Relaxed surfaces of AgCu7P16 (P1)

Miller indices refer to the conventional cell with roughly a = 5.8 Å, b = 9.7 Å, c = 7.5 Å, alpha = 90.3°, beta = 112.7°, gamma = 88.7°. A slab's termination, or an adsorbate's site, needn't be the most stable one. Unless it was free, the lattice is the bulk crystal's, which may come from another functional.

A (100) slab (2 Ag, 14 Cu and 32 P atoms), relaxed in r2SCAN with the first 24 atoms held:
48
Lattice="7.5579 0 0 -0.0565 9.6622 0 0 0 23.6459" pbc="T T F"
P 0.276 2.932 9.579
P 4.053 4.243 9.592
P 3.987 9.142 9.593
P 0.292 7.768 9.652
P 6.727 6.025 10.411
P 2.782 1.069 10.475
P 6.569 1.352 10.491
P 2.734 5.8 10.471
Cu 4.688 2.609 11.009
Cu 0.883 4.54 11.018
Cu 0.858 9.463 11.034
Ag 4.812 7.368 11.075
Cu 6.61 0.221 12.59
Cu 2.839 2.245 12.572
Cu 6.567 5.095 12.571
Cu 2.791 7.104 12.647
P 0.958 3.486 13.109
P 4.714 3.786 13.086
P 0.914 8.353 13.124
P 4.668 8.675 13.231
P 3.46 0.633 14.012
P 7.231 1.896 13.973
P 3.468 5.408 13.963
P 7.219 6.734 13.984
Cu 5.143 2.368 7.507
Cu 1.361 4.815 7.52
Cu 1.33 9.63 7.532
Cu 5.132 7.213 7.56
P 3.155 3.433 7.726
P 6.933 3.734 7.707
P 3.136 8.27 7.745
P 6.905 8.587 7.801
P 5.722 0.543 8.63
P 1.926 1.832 8.604
P 5.722 5.34 8.592
P 1.918 6.665 8.621
P 5.575 2.988 14.94
P 1.809 4.311 14.956
P 5.584 7.826 15.035
P 1.733 9.222 14.973
P 0.56 1.135 15.844
P 0.529 5.847 15.836
P 4.429 6.146 15.838
P 4.356 1.422 15.872
Cu 6.164 4.774 16.045
Cu 6.151 0.043 16.098
Cu 2.369 2.483 16.076
Ag 2.389 7.37 16.361
